Relaxed point defects in GdCu5In (Pnma)

Each is one defect in a periodic cell, named by the atoms that it adds and removes. Nearby atoms may have rearranged, and its site needn't be the most stable one. Unless it was free, the lattice is the bulk crystal's, which may come from another functional.

One interstitial H atom (Cu40Gd8HIn8, net moment 58.8 μB), relaxed in r2SCAN with the lattice free:
57
Lattice="8.253 4.9659 -0.0036 -8.253 4.9659 0.0036 -0.0046 -4.9659 10.518" pbc="T T T"
Cu 3.554 3.725 0.125
Cu -4.851 3.725 0.151
Gd 2.033 1.265 0.614
Gd 2.033 6.184 0.614
H 2.019 3.725 0.996
Cu 0.304 3.725 1.069
Cu 0.48 8.691 1.094
In -1.144 1.251 1.416
In -1.144 6.199 1.416
Cu -3.583 2.481 1.943
Cu -3.583 4.969 1.943
Cu 4.714 2.472 1.963
Cu 4.714 4.977 1.963
Cu -5.654 3.725 2.524
Cu 2.617 3.725 2.585
Cu -1.553 3.725 2.716
Cu 6.744 3.725 2.681
Cu 0.556 0.006 3.262
Cu 0.527 2.481 3.285
Cu 0.527 4.968 3.285
Cu 0.556 7.444 3.262
In 2.967 1.25 3.79
In 2.967 6.199 3.79
Cu -3.685 3.725 4.117
Cu 4.583 3.725 4.116
Gd -2.112 1.245 4.591
Gd -2.112 6.204 4.591
Cu -0.706 -1.241 5.056
Cu -0.716 3.725 5.082
Cu 0.659 1.24 5.404
Cu 0.659 6.21 5.404
Gd 2.073 -1.241 5.849
Gd 2.065 3.725 5.874
Cu -4.608 1.246 6.36
Cu 3.645 1.238 6.356
In -3.018 -1.241 6.672
In -3.014 3.725 6.684
Cu -0.603 -2.484 7.184
Cu -0.603 0.002 7.184
Cu -0.586 2.485 7.213
Cu -0.586 4.965 7.213
Cu -6.761 1.244 7.776
Cu 1.492 1.239 7.772
Cu 5.619 1.239 7.95
Cu -2.634 1.244 7.953
Cu -4.713 0.001 8.529
Cu 3.531 -0.006 8.522
Cu -4.722 2.489 8.525
Cu 3.54 2.482 8.525
In 1.091 -1.241 8.986
In 1.133 3.725 9.046
Cu -0.473 -3.695 9.373
Cu -0.473 1.212 9.373
Gd -2.097 -1.241 9.825
Gd -2.01 3.725 9.825
Cu 4.794 1.221 10.327
Cu -3.459 1.263 10.331
